Relaxed structures: amorphous Zn53In34Al13 oxide

A learned potential made each cell by melting and quenching, and DFT then relaxed it at 0 K.

A cell of the glass, with its volume free (Al6In16O57Zn24), relaxed in r2SCAN+rVV10:
103
Lattice="10.79 0 0 0 10.79 0 0 0 10.79" pbc="T T T"
O 0.704 5.275 0.02
O 5.377 1.692 0.302
In 10.194 3.244 0.376
In 5.584 10.297 0.439
O 6.259 4.812 0.663
O 1.756 0.53 0.805
O 5.255 8.253 0.762
O 3.169 3.645 0.862
Al 8.869 0.004 1.049
Zn 4.415 5.151 1.004
In 6.98 2.865 1.095
Zn 1.694 6.617 1.069
In 3.398 1.723 1.344
Zn 2.539 9.533 1.342
Zn 7.779 5.83 1.51
O 8.699 4.054 1.621
O 8.27 7.698 1.647
Zn 10.136 8.267 1.626
O 4.147 10.605 1.872
O 7.76 1.063 2.013
O 3.344 6.375 2.185
O 0.115 2.513 2.371
O 9.841 10.134 2.379
Zn 0.629 0.551 2.499
Zn 5.044 7.576 2.516
O 0.54 7.257 2.741
O 6.446 6.333 3.183
O 1.897 9.82 3.195
O 6.385 2.96 3.306
Zn 9.385 3.624 3.299
O 3.021 1.787 3.497
Al 7.076 1.349 3.63
Zn 8.055 7.371 3.59
O 1.342 4.839 3.767
Al 2.904 5.7 3.766
O 9.128 5.619 3.853
Al 0.039 6.036 3.907
In 3.739 10.542 4.031
O 4.116 4.557 4.14
O 4.787 8.65 4.103
Zn 4.608 2.658 4.2
O 5.746 0.425 4.258
In 1.292 2.77 4.252
Zn 9.573 10.13 4.319
Zn 1.282 8.431 4.361
O 0.204 0.908 4.739
In 6.058 5.017 4.709
O 8.309 0.988 4.807
O 8.267 8.746 4.881
Zn 6.49 9.519 4.876
O 2.536 6.963 5.001
O 10.056 3.358 5.096
Al 9.646 1.717 5.607
O 10.774 6.555 5.588
O 0.103 9.309 5.667
O 7.442 4.002 5.876
In 4.049 8.086 6.038
O 4.66 2.649 6.118
In 9.229 5.067 6.15
O 3.13 10.152 6.111
Zn 1.229 0.031 6.346
O 1.734 2.295 6.347
O 5.27 6.212 6.29
O 5.885 8.953 6.639
Zn 6.426 2.775 6.911
In 9.526 8.332 6.866
In 1.515 6.27 7.028
Al 3.237 2.816 7.091
O 8.385 6.623 7.208
Zn 6.621 7.251 7.244
O 9.732 1.627 7.346
Zn 0.381 2.926 7.707
O 2.729 4.466 7.661
O 10.695 4.792 7.706
O 3.216 7.352 7.827
Zn 4.442 5.468 7.932
Zn 6.354 10.112 8.027
O 6.632 1.242 8.134
Zn 3.333 10.713 8.129
O 0.234 7.492 8.249
O 8.351 9.559 8.243
O 5.714 3.983 8.433
O 1.373 10.469 8.424
O 3.466 1.879 8.572
In 8.546 1.032 8.975
O 6.308 7.152 9.191
O 4.724 9.875 9.249
Zn 5.243 2.227 9.252
Zn 10.349 5.953 9.306
In 7.112 5.034 9.489
Zn 0.842 8.847 9.486
O 0.805 2.762 9.63
In 2.317 4.219 9.845
In 4.204 7.78 9.772
Zn 0.902 0.808 9.906
O 8.183 3.057 9.954
O 3.819 5.706 9.955
In 8.1 8.202 10.098
O 8.684 6.136 10.208
O 10.047 8.98 10.645
O 9.798 1.033 10.705
O 7.577 10.203 10.742
O 2.245 8.218 10.788

A cell of the glass, with its volume free (Al6In14O53Zn23), relaxed in r2SCAN+rVV10:
96
Lattice="10.6761 0 0 0 10.6761 0 0 0 10.6761" pbc="T T T"
O 0.006 1.361 0.111
In 0.569 6.162 0.289
O 7.931 0.358 0.374
Zn 1.08 3.023 0.432
O 10.177 4.391 0.448
O 2.121 4.739 0.485
O 6.898 8.335 0.672
Al 3.019 10.638 0.722
Al 4.882 2.31 0.794
O 5.187 4.006 0.821
O 9.679 7.603 0.835
O 4.47 9.619 0.876
O 3.21 1.718 1.029
O 1.822 7.754 1.075
Al 9.409 0.83 1.176
O 7.507 5.68 1.31
Al 8.071 7.332 1.587
O 4.066 6.218 1.674
In 6.491 10.181 1.678
In 8.588 3.878 1.822
Zn 3.686 8.053 1.956
O 5.752 1.463 2.052
O 1.943 10.31 2.06
In 0.419 8.842 2.224
O 9.226 2.038 2.448
Zn 5.592 5.16 2.423
O 9.567 10.201 2.381
In 2.618 4.964 2.572
O 1.314 3.275 2.654
In 2.233 1.457 3.01
O 6.974 3.805 3.298
O 8.598 7.387 3.309
O 9.645 4.894 3.667
O 6.085 6.469 3.745
O 6.424 9.791 3.682
O 4.063 4.007 3.807
In 5.468 2.426 3.905
O 3.713 8.355 3.862
In 9.481 0.777 4.143
O 0.566 8.397 4.238
O 1.626 5.649 4.32
Zn 10.394 6.64 4.331
Zn 4.538 10.073 4.265
O 3.77 1.132 4.353
In 7.735 5.483 4.381
Zn 7.871 8.743 4.455
O 0.823 1.309 4.565
In 0.319 3.551 4.553
Zn 2.27 7.633 4.954
In 5.297 7.544 5.238
O 9.216 2.504 5.405
Zn 3.167 4.699 5.426
O 8.877 10.037 5.523
O 6.272 1.965 5.773
Zn 2.139 1.264 6.073
O 3.825 6.371 6.072
O 4.938 9.397 6.129
O 1.894 3.33 6.15
O 7.258 7.656 6.165
Al 7.68 2.905 6.276
O 7.566 4.654 6.285
O 10.078 6.856 6.324
In 10.518 9.163 6.537
Zn 5.494 0.5 6.789
O 1.804 8.403 6.766
O 3.559 0.686 7.24
Zn 9.947 1.891 7.226
Zn 8.374 6.253 7.151
O 0.549 0.487 7.285
Zn 7.506 9.207 7.34
Zn 3.393 9.376 7.388
Zn 0.94 6.623 7.466
O 8.099 2.113 7.792
O 10.441 3.713 7.874
Al 1.515 3.758 7.877
Zn 3.882 6.406 7.979
O 2.198 5.335 8.098
O 9.206 9.129 8.212
O 6.323 10.237 8.474
O 3.923 8.174 8.905
Zn 3.532 1.497 8.954
O 1.954 2.567 9.097
O 8.414 5.994 9.075
Zn 0.832 0.754 9.18
O 5.065 5.538 9.164
Zn 9.328 4.092 9.342
O 0.613 7.355 9.26
In 7.182 1.35 9.432
Zn 9.313 7.822 9.546
Zn 2.167 8.395 9.794
O 2.369 10.37 9.8
O 5.177 1.723 9.852
Zn 5.496 8.888 9.863
In 6.752 5.053 10.119
O 7.831 3.264 10.372
Zn 3.856 5.244 10.586

A cell of the glass, with its volume free (Al5In15O53Zn23), relaxed in r2SCAN+rVV10:
96
Lattice="10.6209 0 0 0 10.6209 0 0 0 10.6209" pbc="T T T"
In 8.624 3.742 0.02
Zn 1.104 5.139 0.095
O 4.902 7.732 0.182
O 7.715 7.998 0.254
O 9.874 5.375 0.452
O 6.066 10.272 0.587
O 4.214 2.282 0.667
O 2.439 6.327 0.726
Zn 3.808 4.342 0.935
O 1.941 3.623 1.018
In 6.43 6.442 1.123
O 1.126 8.883 1.1
O 9.132 0.318 1.251
O 7.342 2.792 1.498
Zn 7.843 9.469 1.545
In 4.807 9.121 1.841
Al 1.841 7.457 1.912
O 1.483 1.097 2.01
Zn 3.399 1.246 2
O 5.05 5.141 2.159
Zn 0.763 2.802 2.397
Zn 9.777 5.511 2.455
Zn 8.372 1.583 2.649
O 7.817 5.569 2.604
In 0.017 10.097 2.566
Zn 6.567 4.018 2.842
O 6.111 7.825 2.821
O 3.263 8.003 2.839
O 0.655 6.637 2.903
O 8.923 8.715 3.097
O 4.2 0.04 3.185
O 10.01 3.686 3.183
O 6.981 0.336 3.387
Zn 4.562 6.612 3.424
Zn 7.849 7.106 3.733
O 9.605 0.82 3.966
O 1.009 9.29 4.269
O 5.883 3.211 4.479
In 5.567 1.144 4.627
Zn 0.484 7.17 4.705
In 2.965 9.781 4.663
In 8.113 9.784 4.747
Zn 0.014 4.329 4.925
O 1.969 4.621 5.098
O 5.042 5.949 5.148
O 9.623 5.937 5.253
O 7.556 7.773 5.519
O 3.632 1.103 5.567
O 3.76 8.183 5.652
Zn 9.548 1.387 5.798
Al 5.491 4.367 5.759
In 2.498 2.786 5.947
Zn 3.096 6.006 5.862
O 6.243 10.228 6.034
O 0.317 2.682 6.159
Zn 0.548 9.403 6.232
O 1.344 7.469 6.438
In 5.662 8.02 6.396
O 9.433 10.039 6.41
O 7.77 1.714 6.579
O 4.149 3.787 6.707
In 8.36 6.209 6.902
O 2.23 9.928 6.932
O 6.72 4.713 6.98
Al 2.939 8.261 7.401
Al 6.794 0.541 7.479
Zn 7.725 3.218 7.733
O 3.634 6.562 7.698
In 3.566 0.492 8.037
In 0.253 3.361 8.146
O 9.144 4.476 8.128
Zn 0.76 6.72 8.149
O 6.658 7.211 8.076
O 4.509 9.125 8.089
Zn 9.231 9.205 8.209
O 2.316 2.383 8.256
Zn 3.29 4.444 8.314
O 9.543 7.297 8.324
O 5.456 1.263 8.429
O 7.584 10.108 8.638
O 1.406 4.999 8.735
Zn 5.926 5.492 8.716
O 1.976 8.103 9.026
O 10.528 10.108 9.33
O 7.801 2.175 9.487
In 6.171 8.814 9.5
O 4.422 4.913 9.769
Zn 3.488 6.84 9.777
O 2.633 0.058 9.981
Zn 9.271 0.795 9.998
O 10.465 2.483 10.024
Zn 8.813 6.67 10.01
Al 1.356 9.421 10.031
O 7.268 5.293 10.17
In 1.907 1.941 10.393
In 6.051 1.649 10.55

A cell of the glass, with its volume free (Al6In16O57Zn24), relaxed in r2SCAN+rVV10:
103
Lattice="10.7795 0 0 0 10.7795 0 0 0 10.7795" pbc="T T T"
O 5.247 2.907 0.011
In 8.96 6.744 0.063
In 5.094 7 0.073
Zn 0.365 9.728 0.119
Zn 0.556 4.04 0.558
In 3.742 1.826 1.013
O 1.591 8.501 0.975
Zn 5.766 10.024 0.988
O 10.16 0.273 1.104
O 7.902 2.493 1.131
O 4.655 8.552 1.424
O 8.127 5.115 1.567
O 9.46 7.686 1.843
O 10.309 3.056 1.956
O 1.147 5.28 2
Zn 3.085 5.333 2.018
O 4.989 6.029 2.175
Zn 9.276 9.611 2.155
Zn 6.943 1.225 2.273
O 5.068 0.694 2.426
O 2.279 1.043 2.449
Al 8.639 3.612 2.418
Zn 2.297 9.767 2.477
O 7.397 10.028 2.461
O 3.742 3.405 2.644
In 0.747 7.344 2.697
In 0.177 1.311 2.866
Al 4.373 7.731 2.969
O 0.428 9.504 3.166
In 5.651 4.396 3.317
Zn 8.558 6.657 3.258
O 2.768 7.071 3.257
O 7.078 2.884 3.395
Al 2.858 2.295 3.719
Zn 0.429 4.501 3.68
O 3.617 9.521 3.913
O 5.784 7.938 4.017
Al 6.987 9.21 3.97
Al 4.709 0.148 4.097
O 10.351 6.353 4.148
O 9.55 0.635 4.238
O 9.347 3.771 4.152
O 1.27 2.731 4.286
O 7.275 5.662 4.295
O 8.485 8.53 4.564
Zn 8.411 2.086 4.697
O 3.865 1.468 4.886
Zn 10.183 9.655 4.852
O 6.217 10.483 4.927
O 4.521 4.81 5.06
O 1.498 5.156 5.598
In 5.786 6.466 5.587
Zn 2.757 8.949 5.654
In 8.701 4.906 5.784
Zn 0.419 6.799 5.937
Al 3.169 5.419 5.996
O 0.762 8.819 6.013
O 3.673 7.179 6.093
Zn 0.954 3.318 6.197
O 7.615 1.945 6.398
Zn 8.423 7.897 6.428
Zn 7.38 0.025 6.499
Zn 3.55 1.262 6.854
O 6.861 4.941 6.866
O 9.547 6.448 6.942
O 9.988 3.686 7.045
O 6.552 7.681 7.119
O 3.578 10.067 7.123
Zn 6.299 3.185 7.23
O 8.868 9.596 7.209
O 1.833 2.033 7.267
Zn 5.178 9.019 7.54
Zn 9.036 2.137 7.75
O 3.282 5.111 7.744
O 4.73 2.407 7.999
Zn 3.246 7.046 8.04
In 0.131 9.367 8.028
O 6.385 10.425 8.119
Zn 6.912 6.216 8.449
O 1.46 7.713 8.41
O 9.916 0.687 8.711
Zn 10.029 4.769 8.691
In 1.1 1.741 9.137
O 7.542 2.545 9.085
O 4.294 8.17 9.194
In 7.903 9.409 9.24
Zn 3.291 9.849 9.28
In 5.858 1.245 9.429
In 3.894 4.062 9.429
O 8.328 5.316 9.436
O 1.477 10.445 9.41
O 5.643 5.325 9.67
O 9.813 8.663 9.815
O 10.41 3.048 9.875
O 7.101 7.71 10.212
O 0.013 5.726 10.26
In 1.614 6.971 10.321
O 4.326 0.212 10.491
In 9.044 1.481 10.531
O 2.377 2.861 10.47
In 7.091 4.048 10.614
O 7.274 0.077 10.656
O 3.23 5.777 10.757

A cell of the glass, with its volume free (Al6In14O53Zn23), relaxed in r2SCAN+rVV10:
96
Lattice="10.714 0 0 0 10.714 0 0 0 10.714" pbc="T T T"
O 5.324 3.663 0.133
Zn 10.055 2.004 0.248
O 8.92 6.805 0.25
Zn 4.507 5.401 0.552
Zn 2.324 7.454 0.818
In 1.847 0.212 0.906
O 5.934 0.997 0.887
Zn 1.59 4.623 0.882
O 7.323 9.086 0.887
Al 5.759 9.996 1.011
O 10.363 0.202 1.177
O 8.37 2.556 1.175
O 0.761 6.344 1.201
O 0.673 2.994 1.381
In 4.306 2.361 1.509
Al 9.854 6.682 1.748
O 2.145 9.108 1.724
O 3.883 6.638 1.84
O 3.109 4.098 2.317
Zn 9.798 3.535 2.37
O 2.841 1.156 2.68
O 9.294 5.293 2.675
O 9.313 8.105 2.702
O 5.466 9.702 2.719
In 7.564 1.881 2.987
Zn 10.103 0.03 3.134
Zn 1.81 2.778 3.095
In 7.316 8.79 3.145
O 5.499 2.054 3.225
Al 3.389 5.659 3.232
Zn 2.125 8.477 3.519
O 9.826 1.966 3.607
O 8.06 10.687 3.886
In 4.446 0.355 4.042
O 2.029 6.554 3.956
O 0.469 9.604 4.223
O 7.369 3.58 4.292
In 8.169 5.517 4.393
O 6.944 7.205 4.364
Zn 5.338 3.502 4.562
O 4.435 5.163 4.565
Zn 9.988 8.187 4.606
O 1.415 3.515 4.835
O 3.272 9.511 4.831
O 9.818 6.478 5.363
O 4.32 2.039 5.544
In 0.919 5.514 5.478
In 10.581 2.079 5.56
Zn 1.63 10.077 5.746
Al 7.797 10.701 5.726
O 5.947 10.325 5.759
O 8.404 8.989 6.079
Zn 2.69 2.738 6.229
Zn 7.848 3.457 6.3
Zn 4.46 9.11 6.288
O 1.489 1.116 6.435
O 7.219 5.306 6.403
Zn 4.152 5.693 6.401
O 9.506 0.432 6.476
O 7.375 1.619 6.516
O 9.793 3.746 6.461
In 7.17 7.414 6.498
Zn 5.494 1.331 6.903
O 2.31 5.908 6.903
O 5.136 7.449 7.093
O 1.004 8.826 7.085
Zn 9.913 9.375 7.304
O 4.851 4.501 7.779
O 2.162 3.106 8.033
O 3.544 9.631 8.006
Zn 8.775 1.392 8.055
Zn 9.91 3.981 8.421
Zn 1.298 1.432 8.459
In 6.633 5.161 8.503
O 7.845 6.97 8.539
Al 1.865 9.117 8.564
O 5.246 1.677 8.749
Zn 1.806 5.784 8.731
O 10.571 5.705 8.814
O 7.884 3.554 8.858
O 10.299 2.187 9.083
In 4.434 7.886 9.061
In 3.841 3.314 9.181
O 9.922 8.658 9.162
Al 9.475 6.948 9.285
Zn 4.122 0.252 9.424
O 2.377 7.674 9.506
O 1.403 10.512 9.528
O 8.03 0.492 9.568
O 5.633 6.449 10.008
In 6.907 2.219 10.218
O 2.845 4.947 10.168
O 4.777 9.41 10.43
O 3.145 1.587 10.601
In 9.107 9.829 10.638
Zn 7.123 7.381 10.66

A cell of the glass, with its volume free (Al6In16O57Zn24), relaxed in r2SCAN+rVV10:
103
Lattice="10.8988 0 0 0 10.8988 0 0 0 10.8988" pbc="T T T"
O 8.299 7.529 0.098
Zn 3.858 2.354 0.22
O 10.866 7.857 0.226
O 1.951 1.591 0.425
Zn 0.282 2.729 0.479
O 3.728 4.325 0.523
O 0.715 4.671 0.599
Zn 9.917 6.189 0.641
O 9.853 10.539 0.629
O 6.991 1.344 0.702
In 6.52 8.373 0.761
O 9.463 2.565 1.298
Zn 3.785 9.485 1.25
Zn 2.736 7.046 1.376
O 7.188 4.261 1.556
Zn 8.649 0.674 1.711
O 4.757 7.688 1.794
In 0.032 9.266 1.828
O 2.096 8.81 1.856
O 4.662 2.409 2.007
O 6.978 9.909 2.109
Zn 5.891 0.687 2.342
Zn 3.478 4.02 2.498
Zn 8.9 4.028 2.544
Zn 0.887 4.703 2.51
In 2.262 1.199 2.607
Al 6.061 3.378 2.561
O 10.003 5.67 2.567
O 4.002 10.834 2.569
O 2.676 5.781 2.846
O 9.423 8.527 3.205
O 0.815 10.715 3.244
O 1.797 3.128 3.261
O 5.21 4.575 3.538
In 5.101 6.698 3.521
O 6.809 2.175 3.56
O 8.835 0.453 3.793
Al 10.03 6.986 3.752
O 0.832 7.318 3.979
Zn 1.623 9.077 4.118
In 7.584 9.482 4.084
O 9.192 3.433 4.319
Al 4.11 10.588 4.337
O 6.71 7.57 4.444
Al 8.26 1.973 4.52
O 5.803 10.691 4.686
Zn 10.5 0.133 4.756
O 3.034 1.014 4.76
O 3.424 9.045 4.777
In 2.183 6.115 4.916
O 9.491 6.479 5.332
O 4.285 6.214 5.407
Zn 5.164 4.34 5.498
Zn 8.981 4.686 5.735
O 0.174 9.414 5.745
In 1.846 2.337 5.789
O 10.868 1.536 6.027
O 2.058 4.364 6.014
Zn 6.088 0.984 6.148
O 6.96 4.902 6.188
Zn 6.678 6.802 6.219
O 7.99 9.513 6.227
O 7.925 1.762 6.253
Zn 3.932 8.031 6.309
In 9.533 8.111 6.572
O 5.231 2.763 6.665
O 2.155 7.331 6.84
O 9.326 3.924 7.512
O 5.415 8.114 7.486
In 1.19 9.438 7.519
In 7.133 3.349 7.609
Zn 2.306 5.518 7.597
Al 6.883 9.218 7.633
In 9.684 1.567 7.75
O 7.852 7.409 7.724
O 5.794 10.75 7.733
O 2.505 1.621 7.779
Zn 3.935 0.296 8.213
Zn 3.965 2.947 8.159
O 10.593 8.166 8.392
O 2.926 9.607 8.549
O 3.601 4.702 8.741
O 10.855 10.848 8.656
O 0.78 5.405 8.802
Al 10.337 4.315 8.91
O 7.944 1.888 9.009
O 7.63 9.679 9.219
O 10.861 2.681 9.337
In 4.24 8.143 9.325
Zn 1.333 1.205 9.381
O 6.626 4.343 9.419
In 7.617 6.273 9.436
O 4.673 1.65 9.554
Zn 0.926 7.2 9.588
In 6.44 0.444 9.793
In 9.543 9.251 9.942
O 9.185 4.955 10.117
O 5.716 6.89 10.147
Zn 4.962 5.093 10.181
Zn 2.227 4.911 10.31
O 2.736 7.008 10.293
O 5.047 9.658 10.649
In 7.92 3.153 10.788
